Relaxed point defects in Al2GeTe (I-42d)

Each is one defect in a periodic cell, named by the atoms that it adds and removes. Nearby atoms may have rearranged, and its site needn't be the most stable one. Unless it was free, the lattice is the bulk crystal's, which may come from another functional.

Cd in place of one Al atom (Al23CdGe12Te12, charge -1), relaxed in r2SCAN+rVV10:
48
Lattice="2.9817 -8.9451 -5.9622 2.9817 8.9451 -5.9622 8.9451 -2.9817 5.9622" pbc="T T T"
Ge 5.97 -2.947 -8.95
Te 9.024 -0.042 -8.873
Ge 5.898 3.071 -8.849
Al 4.512 -4.211 -7.454
Al 7.492 -1.738 -7.452
Al 4.447 1.783 -7.417
Te 6.052 -5.904 -6.03
Ge 3 -2.987 -5.964
Te 5.969 0.006 -5.968
Ge 8.97 -2.971 -5.947
Te 5.943 5.991 -5.949
Cd 4.134 -7.445 -4.477
Al 7.734 -4.479 -4.485
Al 13.671 -4.476 -4.514
Al 4.23 -1.485 -4.476
Al 10.217 -1.478 -4.471
Al 7.722 1.495 -4.485
Al 4.208 4.489 -4.47
Ge 8.952 -5.97 -2.974
Te 5.967 -2.994 -2.99
Te 11.948 -2.976 -2.982
Ge 2.991 -0.003 -2.979
Ge 8.948 -0.003 -2.987
Te 5.974 2.982 -3.009
Te 11.897 2.968 -3.015
Al 10.399 -10.718 -1.528
Al 7.479 -7.233 -1.477
Al 4.455 -4.704 -1.459
Al 10.46 -4.73 -1.499
Al 1.466 -1.257 -1.527
Al 7.449 -1.244 -1.498
Al 10.425 1.242 -1.487
Al 4.483 1.261 -1.497
Al 7.455 4.73 -1.497
Ge 11.856 5.893 -0.105
Te 8.985 -8.947 0.017
Ge 5.976 -5.967 -0.021
Te 8.949 -2.987 -0.006
Ge 5.952 -0.015 -0.005
Ge 11.885 0.005 0.034
Te 8.916 2.964 0
Al 10.698 -7.436 1.517
Al 7.197 -4.482 1.478
Al 4.697 -1.483 1.504
Al 10.665 -1.493 1.519
Al 7.187 1.476 1.49
Ge 5.941 -2.996 2.935
Te 8.93 0.002 2.996

Cd in place of one Al atom (Al23CdGe12Te12, charge +1, atomic moments summing to 1.1 μB), relaxed in r2SCAN+rVV10:
48
Lattice="2.9817 -8.9451 -5.9622 2.9817 8.9451 -5.9622 8.9451 -2.9817 5.9622" pbc="T T T"
Ge 5.989 -2.96 -8.946
Te 9.01 -0.079 -8.885
Ge 5.811 3.056 -8.83
Al 4.519 -4.202 -7.456
Al 7.48 -1.749 -7.442
Al 4.416 1.697 -7.389
Te 6.044 -5.915 -6.028
Ge 3.014 -2.971 -5.966
Te 5.974 -0.009 -5.951
Ge 8.974 -2.985 -5.944
Te 5.954 5.981 -5.949
Cd 4.17 -7.434 -4.488
Al 7.729 -4.475 -4.478
Al 13.618 -4.502 -4.454
Al 4.233 -1.488 -4.46
Al 10.197 -1.482 -4.472
Al 7.714 1.499 -4.484
Al 4.226 4.477 -4.472
Ge 8.955 -5.976 -2.978
Te 5.972 -2.993 -2.986
Te 11.909 -2.991 -2.97
Ge 3.001 0.013 -2.973
Ge 8.946 0.004 -2.992
Te 5.981 2.987 -2.998
Al 10.387 -10.581 -1.55
Al 7.456 -7.214 -1.511
Al 4.479 -4.708 -1.49
Al 10.437 -4.737 -1.489
Al 1.513 -1.233 -1.506
Al 7.464 -1.241 -1.501
Al 10.441 1.23 -1.506
Al 4.499 1.259 -1.503
Al 7.46 4.722 -1.494
Ge 11.745 5.864 -0.119
Te 8.944 -8.921 0.014
Ge 5.97 -5.968 -0.014
Te 8.956 -2.982 -0.006
Ge 5.973 -0.009 -0.006
Ge 11.891 0.013 0.035
Te 8.935 2.959 -0.011
Al 10.686 -7.419 1.462
Al 7.231 -4.481 1.456
Al 4.731 -1.489 1.482
Al 10.674 -1.497 1.51
Al 7.201 1.486 1.479
Te 8.946 -5.958 2.986
Ge 5.981 -3.011 2.969
Te 8.958 0.03 2.986

Cd in place of one Al atom (Al23CdGe12Te12, atomic moments summing to 0.5 μB), relaxed in r2SCAN+rVV10:
48
Lattice="2.9817 -8.9451 -5.9622 2.9817 8.9451 -5.9622 8.9451 -2.9817 5.9622" pbc="T T T"
Ge 5.976 -2.948 -8.95
Te 9.019 -0.032 -8.852
Ge 5.854 3.08 -8.818
Al 4.517 -4.212 -7.461
Al 7.489 -1.745 -7.448
Al 4.43 1.727 -7.398
Te 6.043 -5.901 -6.016
Ge 3.012 -2.973 -5.976
Te 5.972 -0.004 -5.956
Te 5.936 5.982 -5.957
Ge 8.971 -2.977 -5.945
Cd 4.158 -7.469 -4.489
Al 7.736 -4.478 -4.483
Al 13.645 -4.492 -4.496
Al 4.228 -1.487 -4.467
Al 10.208 -1.482 -4.473
Al 7.716 1.496 -4.481
Al 4.218 4.485 -4.464
Ge 8.958 -5.969 -2.978
Te 5.974 -2.988 -2.988
Te 11.931 -2.983 -2.979
Ge 2.992 0.008 -2.978
Ge 8.948 -0.002 -2.989
Te 5.971 2.981 -3.002
Ge 8.917 5.942 -3.026
Al 10.39 -10.696 -1.556
Al 7.493 -7.221 -1.48
Al 4.488 -4.699 -1.463
Al 10.449 -4.728 -1.498
Al 1.485 -1.227 -1.51
Al 7.453 -1.238 -1.497
Al 10.427 1.243 -1.5
Al 4.483 1.265 -1.498
Al 7.452 4.723 -1.497
Ge 11.808 5.898 -0.09
Te 8.976 -8.955 0.009
Ge 5.985 -5.978 -0.01
Te 8.949 -2.983 -0.007
Ge 5.953 -0.006 -0.005
Ge 11.888 0.021 0.034
Te 8.92 2.961 -0.005
Al 10.702 -7.439 1.457
Al 7.207 -4.478 1.466
Al 4.698 -1.479 1.484
Al 10.668 -1.493 1.509
Al 7.194 1.476 1.487
Te 8.946 -5.971 2.967
Te 8.942 0.007 2.99
